Relaxed structures: Pm-3m PbTiO3(100) on I-4 Cu2ZnSnS4(100)

4 cells of PbTiO3(100) on 1 of Cu2ZnSnS4(100), with [011] along [010]; the film is strained by −2.9% and −3.1% in the plane and +2.7% along its normal. The learned potential PET-MAD placed the film on the substrate, for up to three pairs of terminations. DFT then relaxed up to 6 Å on each side of the interface, with the rest of the substrate held and the rest of the film rigid, and the same atoms of each slab alone.

The interface (18 Cu, 60 O, 20 Pb, 36 S, 9 Sn, 20 Ti and 9 Zn atoms), relaxed in r2SCAN+rVV10:
172
Lattice="5.3958 0 0 0 10.7689 0 0 0 60.48" pbc="T T F"
S 1.843 4.797 7.835
S 3.369 6.274 7.939
Sn 2.123 8.341 9.05
Zn 5.387 5.524 9.225
Cu 2.264 3.329 9.425
Cu 0.347 10.395 9.815
S 1.499 1.409 10.358
S 4.068 4.079 10.511
S 4.008 9.297 10.523
S 1.252 6.74 10.734
Cu 2.706 5.37 11.828
Zn 2.773 10.751 11.821
Sn 0.036 2.68 11.913
Cu 5.345 8.118 11.976
S 4.066 6.667 13.18
S 1.294 9.521 13.191
S 4.011 1.289 13.306
S 1.458 4.083 13.289
Cu 0 0 14.586
Cu 2.698 2.692 14.586
Zn 0 5.385 14.586
Sn 2.698 8.077 14.586
S 1.393 1.3 15.856
S 3.968 4.085 15.891
S 1.305 6.684 16.013
S 4.125 9.469 15.978
Zn 2.698 0 17.284
Sn 0 2.692 17.284
Cu 2.698 5.385 17.284
Cu 0 8.077 17.284
S 4.091 6.684 18.554
S 1.27 9.469 18.589
S 4.003 1.3 18.711
S 1.428 4.085 18.676
Cu 0 0 19.981
Cu 2.698 2.692 19.981
Zn 0 5.385 19.981
Sn 2.698 8.077 19.981
S 1.393 1.3 21.252
S 3.968 4.085 21.287
S 1.305 6.684 21.409
S 4.125 9.469 21.374
Zn 2.698 0 22.679
Sn 0 2.692 22.679
Cu 2.698 5.385 22.679
Cu 0 8.077 22.679
S 4.091 6.684 23.95
S 1.27 9.469 23.985
S 4.003 1.3 24.107
S 1.428 4.085 24.072
Cu 0 0 25.377
Cu 2.698 2.692 25.377
Zn 0 5.385 25.377
Sn 2.698 8.077 25.377
S 1.395 1.273 26.659
S 3.927 4.097 26.681
S 1.31 6.699 26.791
S 4.105 9.516 26.779
Sn 5.325 2.64 28.021
Cu 0.079 8.184 28.044
Cu 2.708 5.453 28.115
Zn 2.6 10.705 28.145
S 4.149 6.817 29.246
S 1.321 4.073 29.36
S 1.433 9.293 29.534
S 3.896 1.351 29.603
Cu 5.176 10.481 30.243
Cu 3.022 3.188 30.479
Zn 0.043 5.538 30.627
Sn 3.359 8.417 31.052
S 3.543 4.745 31.901
S 2.006 6.244 31.863
O 0.128 0.132 34.149
O 2.825 0.206 34.233
O 0.098 2.847 34.168
O 0.105 8.22 34.19
O 2.836 8.255 34.182
O 2.768 2.876 34.385
Ti 4.144 4.149 34.442
O 0.151 5.528 34.42
Ti 1.43 6.955 34.421
Ti 4.124 9.638 34.434
Ti 1.395 1.469 34.455
O 2.851 5.572 34.612
Pb 1.458 4.239 36.133
Pb 4.139 6.878 36.147
O 1.378 1.486 36.312
Pb 4.077 1.535 36.298
O 1.454 7.032 36.35
Pb 1.413 9.574 36.328
O 4.181 9.6 36.291
O 4.23 4.103 36.373
O 2.655 5.404 38.34
O 2.625 10.767 38.327
O 5.317 0.357 38.365
Ti 1.421 1.538 38.418
O 2.988 2.672 38.355
O 0.286 3.033 38.427
Ti 4.149 4.216 38.366
O 5.348 5.736 38.368
Ti 1.445 6.895 38.372
O 2.988 8.094 38.387
O 0.306 8.467 38.381
Ti 4.135 9.582 38.422
O 1.454 1.526 40.371
Pb 4.152 1.526 40.371
Pb 1.454 4.218 40.371
O 4.152 4.218 40.371
O 1.454 6.91 40.371
Pb 4.152 6.91 40.371
Pb 1.454 9.602 40.371
O 4.152 9.602 40.371
O 0.105 0.179 42.389
O 2.803 0.179 42.389
Ti 1.454 1.526 42.389
O 0.105 2.872 42.389
O 2.803 2.872 42.389
Ti 4.152 4.218 42.389
O 0.105 5.564 42.389
O 2.803 5.564 42.389
Ti 1.454 6.91 42.389
O 0.105 8.256 42.389
O 2.803 8.256 42.389
Ti 4.152 9.602 42.389
O 1.454 1.526 44.408
Pb 4.152 1.526 44.408
Pb 1.454 4.218 44.408
O 4.152 4.218 44.408
O 1.454 6.91 44.408
Pb 4.152 6.91 44.408
Pb 1.454 9.602 44.408
O 4.152 9.602 44.408
O 0.105 0.179 46.427
O 2.803 0.179 46.427
Ti 1.454 1.526 46.427
O 0.105 2.872 46.427
O 2.803 2.872 46.427
Ti 4.152 4.218 46.427
O 0.105 5.564 46.427
O 2.803 5.564 46.427
Ti 1.454 6.91 46.427
O 0.105 8.256 46.427
O 2.803 8.256 46.427
Ti 4.152 9.602 46.427
O 1.396 1.505 48.431
Pb 4.293 1.574 48.412
O 4.094 4.197 48.431
Pb 1.595 4.266 48.412
O 1.396 6.889 48.431
Pb 4.293 6.959 48.412
O 4.094 9.581 48.431
Pb 1.595 9.651 48.412
O 2.706 0.093 50.509
O 0.059 0.188 50.451
Ti 1.524 1.572 50.506
O 0.008 2.785 50.509
O 2.757 2.88 50.451
Ti 4.222 4.264 50.506
O 2.706 5.477 50.509
O 0.059 5.572 50.451
Ti 1.524 6.956 50.506
O 0.008 8.169 50.509
O 2.757 8.264 50.451
Ti 4.222 9.648 50.506
O 1.378 1.457 52.422
Pb 4.441 1.75 52.435
O 4.076 4.149 52.422
Pb 1.743 4.442 52.435
O 1.378 6.842 52.422
Pb 4.441 7.134 52.435
O 4.076 9.534 52.422
Pb 1.743 9.826 52.435

The strained slab of Pm-3m PbTiO3(100) alone (60 O, 20 Pb and 20 Ti atoms), relaxed in r2SCAN+rVV10:
100
Lattice="5.3958 0 0 0 10.7689 0 0 0 32" pbc="T T F"
O 0.256 0.166 6.949
O 2.948 0.247 6.942
O 0.172 8.247 6.947
O 0.176 2.863 6.953
O 2.877 2.934 6.957
O 0.255 5.552 6.96
O 2.945 5.628 6.96
O 2.881 8.318 6.955
Ti 1.552 1.57 7.112
Ti 4.249 4.263 7.115
Ti 1.549 6.963 7.113
Ti 4.248 9.655 7.111
Pb 4.255 1.568 8.841
Pb 1.551 4.263 8.822
Pb 4.247 6.957 8.825
Pb 1.551 9.646 8.842
O 1.557 1.558 8.976
O 4.258 4.252 8.979
O 1.557 6.951 8.977
O 4.257 9.643 8.975
O 2.731 0.042 11.015
O 0.035 0.389 11.014
Ti 1.558 1.576 11.05
O 3.082 2.732 11.016
O 0.38 3.082 11.015
Ti 4.251 4.267 11.046
O 2.729 5.426 11.014
O 0.035 5.775 11.015
Ti 1.556 6.957 11.047
O 3.083 8.117 11.013
O 0.383 8.47 11.015
Ti 4.252 9.65 11.05
O 1.556 1.568 13.012
Pb 4.253 1.568 13.012
Pb 1.556 4.26 13.012
O 4.253 4.26 13.012
O 1.556 6.952 13.012
Pb 4.253 6.952 13.012
Pb 1.556 9.645 13.012
O 4.253 9.645 13.012
O 0.207 0.222 15.031
O 2.905 0.222 15.031
Ti 1.556 1.568 15.031
O 0.207 2.914 15.031
O 2.905 2.914 15.031
Ti 4.253 4.26 15.031
O 0.207 5.606 15.031
O 2.905 5.606 15.031
Ti 1.556 6.952 15.031
O 0.207 8.298 15.031
O 2.905 8.298 15.031
Ti 4.253 9.645 15.031
O 1.556 1.568 17.049
Pb 4.253 1.568 17.049
Pb 1.556 4.26 17.049
O 4.253 4.26 17.049
O 1.556 6.952 17.049
Pb 4.253 6.952 17.049
Pb 1.556 9.645 17.049
O 4.253 9.645 17.049
O 0.207 0.222 19.068
O 2.905 0.222 19.068
Ti 1.556 1.568 19.068
O 0.207 2.914 19.068
O 2.905 2.914 19.068
Ti 4.253 4.26 19.068
O 0.207 5.606 19.068
O 2.905 5.606 19.068
Ti 1.556 6.952 19.068
O 0.207 8.298 19.068
O 2.905 8.298 19.068
Ti 4.253 9.645 19.068
O 1.497 1.547 21.072
Pb 4.394 1.616 21.053
O 4.195 4.239 21.072
Pb 1.696 4.309 21.053
O 1.497 6.931 21.072
Pb 4.394 7.001 21.053
O 4.195 9.623 21.072
Pb 1.696 9.693 21.053
O 2.807 0.135 23.15
O 0.16 0.23 23.092
Ti 1.625 1.614 23.148
O 0.109 2.827 23.15
O 2.858 2.922 23.092
Ti 4.323 4.306 23.148
O 2.807 5.519 23.15
O 0.16 5.614 23.092
Ti 1.625 6.998 23.148
O 0.109 8.211 23.15
O 2.858 8.307 23.092
Ti 4.323 9.691 23.148
O 1.479 1.5 25.063
Pb 4.542 1.792 25.077
O 4.177 4.192 25.063
Pb 1.844 4.484 25.077
O 1.479 6.884 25.063
Pb 4.542 7.177 25.077
O 4.177 9.576 25.063
Pb 1.844 9.869 25.077

The interface (18 Cu, 60 O, 20 Pb, 36 S, 9 Sn, 20 Ti and 9 Zn atoms), relaxed in r2SCAN+rVV10:
172
Lattice="5.3958 0 0 0 10.7689 0 0 0 60.48" pbc="T T F"
S 1.843 4.797 7.742
S 3.369 6.274 7.846
Sn 2.123 8.341 8.956
Zn 5.387 5.524 9.132
Cu 2.264 3.329 9.332
Cu 0.347 10.395 9.722
S 1.499 1.409 10.265
S 4.068 4.079 10.417
S 4.008 9.297 10.43
S 1.252 6.74 10.64
Cu 2.706 5.37 11.735
Zn 2.773 10.751 11.728
Sn 0.036 2.68 11.82
Cu 5.345 8.118 11.883
S 4.066 6.667 13.087
S 1.294 9.521 13.097
S 4.011 1.289 13.213
S 1.458 4.083 13.196
Cu 0 0 14.492
Cu 2.698 2.692 14.492
Zn 0 5.385 14.492
Sn 2.698 8.077 14.492
S 1.393 1.3 15.763
S 3.968 4.085 15.798
S 1.305 6.684 15.92
S 4.125 9.469 15.885
Zn 2.698 0 17.19
Sn 0 2.692 17.19
Cu 2.698 5.385 17.19
Cu 0 8.077 17.19
S 4.091 6.684 18.461
S 1.27 9.469 18.495
S 4.003 1.3 18.618
S 1.428 4.085 18.583
Cu 0 0 19.888
Cu 2.698 2.692 19.888
Zn 0 5.385 19.888
Sn 2.698 8.077 19.888
S 1.393 1.3 21.159
S 3.968 4.085 21.193
S 1.305 6.684 21.316
S 4.125 9.469 21.281
Zn 2.698 0 22.586
Sn 0 2.692 22.586
Cu 2.698 5.385 22.586
Cu 0 8.077 22.586
S 4.091 6.684 23.857
S 1.27 9.469 23.891
S 4.003 1.3 24.014
S 1.428 4.085 23.979
Cu 0 0 25.284
Cu 2.698 2.692 25.284
Zn 0 5.385 25.284
Sn 2.698 8.077 25.284
S 1.367 1.322 26.531
S 3.984 4.06 26.586
S 1.311 6.682 26.699
S 4.116 9.486 26.665
Sn 0.018 2.691 28.037
Cu 2.712 5.401 27.977
Cu 5.392 8.08 27.98
Zn 2.606 10.761 27.964
S 4.112 6.685 29.179
S 1.322 9.399 29.263
S 3.929 1.277 29.434
S 1.483 4.106 29.366
Cu 4.867 10.175 30.169
Cu 3.157 3.145 30.448
Zn 0.111 5.583 30.723
Sn 3.097 8.353 30.802
S 1.523 6.901 31.942
S 4.239 4.171 31.96
Pb 0.044 2.893 34.439
Pb 2.818 5.405 34.433
Pb 0.172 8.182 34.59
Pb 2.834 10.767 34.603
O 3.095 3.006 34.687
O 0.467 5.184 34.681
O 3.108 8.366 34.662
O 0.434 10.582 34.654
Ti 0.283 0.066 36.514
O 4.104 1.105 36.468
O 1.425 1.679 36.503
Ti 2.958 2.791 36.543
O 4.144 6.517 36.502
O 1.429 7.073 36.496
Ti 3.005 8.134 36.527
O 4.718 3.776 36.646
Ti 0.297 5.406 36.562
O 2.04 9.807 36.633
O 2.007 4.403 36.718
O 4.724 9.173 36.662
O 0.369 0.096 38.619
Pb 3.013 0.072 38.617
Pb 0.307 2.731 38.627
O 3.095 2.7 38.63
O 0.354 5.483 38.626
Pb 3.03 5.466 38.639
Pb 0.324 8.138 38.623
O 3.06 8.1 38.622
Ti 0.359 0.059 40.645
O 1.708 1.405 40.645
O 4.406 1.405 40.645
Ti 3.057 2.752 40.645
O 1.708 4.098 40.645
O 4.406 4.098 40.645
Ti 0.359 5.444 40.645
O 1.708 6.79 40.645
O 4.406 6.79 40.645
Ti 3.057 8.136 40.645
O 1.708 9.482 40.645
O 4.406 9.482 40.645
O 0.359 0.059 42.664
Pb 3.057 0.059 42.664
Pb 0.359 2.752 42.664
O 3.057 2.752 42.664
O 0.359 5.444 42.664
Pb 3.057 5.444 42.664
Pb 0.359 8.136 42.664
O 3.057 8.136 42.664
Ti 0.359 0.059 44.682
O 1.708 1.405 44.682
O 4.406 1.405 44.682
Ti 3.057 2.752 44.682
O 1.708 4.098 44.682
O 4.406 4.098 44.682
Ti 0.359 5.444 44.682
O 1.708 6.79 44.682
O 4.406 6.79 44.682
Ti 3.057 8.136 44.682
O 1.708 9.482 44.682
O 4.406 9.482 44.682
O 0.359 0.059 46.701
Pb 3.057 0.059 46.701
Pb 0.359 2.752 46.701
O 3.057 2.752 46.701
O 0.359 5.444 46.701
Pb 3.057 5.444 46.701
Pb 0.359 8.136 46.701
O 3.057 8.136 46.701
Ti 0.358 0.086 48.663
O 1.721 1.37 48.696
O 4.394 1.372 48.691
Ti 3.056 2.778 48.663
O 1.696 4.064 48.691
O 4.419 4.062 48.696
Ti 0.358 5.47 48.663
O 1.721 6.755 48.696
O 4.394 6.756 48.691
Ti 3.056 8.163 48.663
O 1.696 9.448 48.691
O 4.419 9.447 48.696
O 0.364 0.024 50.725
O 3.062 2.716 50.725
O 0.364 5.409 50.725
O 3.062 8.101 50.725
Pb 3.035 0.127 50.84
Pb 0.337 2.819 50.84
Pb 3.035 5.512 50.84
Pb 0.337 8.204 50.84
Ti 0.344 0.098 52.586
Ti 3.042 2.79 52.586
Ti 0.344 5.482 52.586
Ti 3.042 8.175 52.586
O 1.736 1.359 52.745
O 4.434 4.051 52.745
O 1.736 6.743 52.745
O 4.434 9.436 52.745
O 4.41 1.368 52.758
O 1.712 4.06 52.758
O 4.41 6.753 52.758
O 1.712 9.445 52.758

The strained slab of Pm-3m PbTiO3(100) alone (60 O, 20 Pb and 20 Ti atoms), relaxed in r2SCAN+rVV10:
100
Lattice="5.3958 0 0 0 10.7689 0 0 0 32" pbc="T T F"
Pb 0.634 2.809 6.92
Pb 3.332 5.365 6.921
Pb 0.634 8.191 6.921
Pb 3.332 10.748 6.921
O 3.014 3.006 6.998
O 0.316 5.168 6.999
O 3.015 8.389 6.999
O 0.316 10.551 6.998
O 2.032 1.098 8.78
O 4.73 1.69 8.779
O 2.032 6.483 8.78
O 4.73 7.075 8.78
Ti 0.47 0.027 8.874
Ti 3.167 2.761 8.874
Ti 0.47 5.411 8.875
Ti 3.167 8.146 8.875
O 1.403 3.748 8.969
O 4.1 4.425 8.968
O 1.403 9.132 8.968
O 4.1 9.809 8.969
O 0.386 0.084 10.929
O 3.085 2.706 10.929
O 0.386 5.468 10.929
O 3.085 8.091 10.93
Pb 3.122 0.061 10.988
Pb 0.423 2.722 10.988
Pb 3.123 5.444 10.989
Pb 0.423 8.108 10.989
Ti 0.392 0.048 12.969
O 1.741 1.394 12.969
O 4.439 1.394 12.969
Ti 3.09 2.74 12.969
O 1.741 4.086 12.969
O 4.439 4.086 12.969
Ti 0.392 5.432 12.969
O 1.741 6.778 12.969
O 4.439 6.778 12.969
Ti 3.09 8.124 12.969
O 1.741 9.47 12.969
O 4.439 9.47 12.969
O 0.392 0.048 14.988
Pb 3.09 0.048 14.988
Pb 0.392 2.74 14.988
O 3.09 2.74 14.988
O 0.392 5.432 14.988
Pb 3.09 5.432 14.988
Pb 0.392 8.124 14.988
O 3.09 8.124 14.988
Ti 0.392 0.048 17.006
O 1.741 1.394 17.006
O 4.439 1.394 17.006
Ti 3.09 2.74 17.006
O 1.741 4.086 17.006
O 4.439 4.086 17.006
Ti 0.392 5.432 17.006
O 1.741 6.778 17.006
O 4.439 6.778 17.006
Ti 3.09 8.124 17.006
O 1.741 9.47 17.006
O 4.439 9.47 17.006
O 0.392 0.048 19.025
Pb 3.09 0.048 19.025
Pb 0.392 2.74 19.025
O 3.09 2.74 19.025
O 0.392 5.432 19.025
Pb 3.09 5.432 19.025
Pb 0.392 8.124 19.025
O 3.09 8.124 19.025
Ti 0.391 0.074 20.987
O 1.754 1.359 21.02
O 4.427 1.36 21.015
Ti 3.089 2.767 20.987
O 1.729 4.052 21.015
O 4.452 4.051 21.02
Ti 0.391 5.459 20.987
O 1.754 6.743 21.02
O 4.427 6.745 21.015
Ti 3.089 8.151 20.987
O 1.729 9.437 21.015
O 4.452 9.435 21.02
O 0.397 0.013 23.049
O 3.095 2.705 23.049
O 0.397 5.397 23.049
O 3.095 8.089 23.049
Pb 3.068 0.116 23.165
Pb 0.37 2.808 23.165
Pb 3.068 5.5 23.165
Pb 0.37 8.192 23.165
Ti 0.377 0.086 24.91
Ti 3.075 2.779 24.91
Ti 0.377 5.471 24.91
Ti 3.075 8.163 24.91
O 1.769 1.347 25.069
O 4.443 1.356 25.082
O 1.745 4.049 25.082
O 4.467 4.04 25.069
O 1.769 6.732 25.069
O 4.443 6.741 25.082
O 1.745 9.433 25.082
O 4.467 9.424 25.069

The interface (18 Cu, 60 O, 20 Pb, 36 S, 9 Sn, 20 Ti and 9 Zn atoms), relaxed in r2SCAN+rVV10:
172
Lattice="5.3958 0 0 0 10.7689 0 0 0 60.48" pbc="T T F"
S 3.938 6.584 7.431
S 1.429 9.623 7.366
Sn 2.661 8.156 8.68
Zn 5.148 5.97 9.13
Cu 0.255 10.191 9.072
Cu 2.686 2.675 9.898
S 1.24 1.166 10.224
S 4.138 4.163 10.276
S 1.423 6.748 10.374
S 4.058 9.38 10.354
Cu 0.019 8.05 11.635
Zn 2.709 10.719 11.648
Sn 0.029 2.676 11.739
Cu 2.729 5.372 11.651
S 4.102 6.687 12.951
S 1.262 9.462 12.989
S 3.975 1.28 13.113
S 1.463 4.11 13.085
Cu 0 0 14.377
Cu 2.698 2.692 14.377
Zn 0 5.385 14.377
Sn 2.698 8.077 14.377
S 1.393 1.3 15.648
S 3.968 4.085 15.682
S 1.305 6.684 15.805
S 4.125 9.469 15.77
Zn 2.698 0 17.075
Sn 0 2.692 17.075
Cu 2.698 5.385 17.075
Cu 0 8.077 17.075
S 4.091 6.684 18.345
S 1.27 9.469 18.38
S 4.003 1.3 18.502
S 1.428 4.085 18.468
Cu 0 0 19.773
Cu 2.698 2.692 19.773
Zn 0 5.385 19.773
Sn 2.698 8.077 19.773
S 1.393 1.3 21.043
S 3.968 4.085 21.078
S 1.305 6.684 21.2
S 4.125 9.469 21.166
Zn 2.698 0 22.471
Sn 0 2.692 22.471
Cu 2.698 5.385 22.471
Cu 0 8.077 22.471
S 4.091 6.684 23.741
S 1.27 9.469 23.776
S 4.003 1.3 23.898
S 1.428 4.085 23.863
Cu 0 0 25.169
Cu 2.698 2.692 25.169
Zn 0 5.385 25.169
Sn 2.698 8.077 25.169
S 1.434 1.272 26.435
S 3.927 4.113 26.462
S 1.288 6.687 26.599
S 4.15 9.458 26.559
Sn 5.361 2.665 27.788
Cu 2.642 5.351 27.891
Cu 5.377 8.053 27.922
Zn 2.72 10.729 27.893
S 3.965 6.739 29.15
S 1.37 9.38 29.17
S 4.154 1.185 29.348
S 1.248 4.145 29.277
Cu 2.713 2.69 29.719
Zn 0.247 5.959 30.372
Cu 5.181 10.23 30.405
Sn 2.758 8.161 30.841
S 1.441 6.612 32.077
S 4.071 9.586 32.143
Pb 5.096 7.772 34.947
Pb 5.086 2.348 34.966
O 2.728 2.643 35.038
Pb 2.527 5.05 34.984
O 4.91 5.365 35.03
O 2.713 8.045 35.043
Pb 2.529 10.441 34.958
O 4.903 10.739 35.051
O 1.404 0.962 36.85
O 0.826 3.65 36.815
O 1.407 6.341 36.842
Ti 2.481 2.513 36.919
Ti 5.143 5.217 36.904
Ti 2.487 7.904 36.92
O 0.828 9.04 36.851
Ti 5.146 10.591 36.935
O 4.153 1.583 37.012
O 3.486 4.268 37.012
O 4.14 6.956 37.021
O 3.483 9.652 37.018
O 2.44 2.604 38.978
Pb 5.172 2.559 39.024
Pb 2.458 5.244 39.025
O 5.196 5.288 38.98
Pb 5.174 7.925 39.027
O 2.438 7.986 38.985
Pb 2.458 10.622 39.031
O 5.185 10.68 38.982
O 1.117 1.242 41.015
O 3.815 1.242 41.015
Ti 2.466 2.588 41.015
O 1.117 3.935 41.015
O 3.815 3.935 41.015
Ti 5.164 5.281 41.015
O 1.117 6.627 41.015
O 3.815 6.627 41.015
Ti 2.466 7.973 41.015
O 1.117 9.319 41.015
O 3.815 9.319 41.015
Ti 5.164 10.665 41.015
O 2.466 2.588 43.034
Pb 5.164 2.588 43.034
Pb 2.466 5.281 43.034
O 5.164 5.281 43.034
O 2.466 7.973 43.034
Pb 5.164 7.973 43.034
Pb 2.466 10.665 43.034
O 5.164 10.665 43.034
O 1.117 1.242 45.053
O 3.815 1.242 45.053
Ti 2.466 2.588 45.053
O 1.117 3.935 45.053
O 3.815 3.935 45.053
Ti 5.164 5.281 45.053
O 1.117 6.627 45.053
O 3.815 6.627 45.053
Ti 2.466 7.973 45.053
O 1.117 9.319 45.053
O 3.815 9.319 45.053
Ti 5.164 10.665 45.053
O 2.466 2.588 47.071
Pb 5.164 2.588 47.071
Pb 2.466 5.281 47.071
O 5.164 5.281 47.071
O 2.466 7.973 47.071
Pb 5.164 7.973 47.071
Pb 2.466 10.665 47.071
O 5.164 10.665 47.071
Ti 2.465 2.615 49.033
Ti 5.163 5.307 49.033
Ti 2.465 8 49.033
Ti 5.163 10.692 49.033
O 1.131 1.207 49.066
O 3.803 1.209 49.061
O 1.105 3.901 49.061
O 3.828 3.899 49.066
O 1.131 6.591 49.066
O 3.803 6.593 49.061
O 1.105 9.285 49.061
O 3.828 9.284 49.066
O 2.472 2.553 51.096
O 5.17 5.245 51.096
O 2.472 7.938 51.096
O 5.17 10.63 51.096
Pb 5.142 2.656 51.211
Pb 2.444 5.348 51.211
Pb 5.142 8.041 51.211
Pb 2.444 10.733 51.211
Ti 2.451 2.627 52.956
Ti 5.149 5.319 52.956
Ti 2.451 8.012 52.956
Ti 5.149 10.704 52.956
O 1.145 1.196 53.116
O 3.819 1.205 53.129
O 1.121 3.897 53.129
O 3.843 3.888 53.116
O 1.145 6.58 53.116
O 3.819 6.589 53.129
O 1.121 9.281 53.129
O 3.843 9.272 53.116
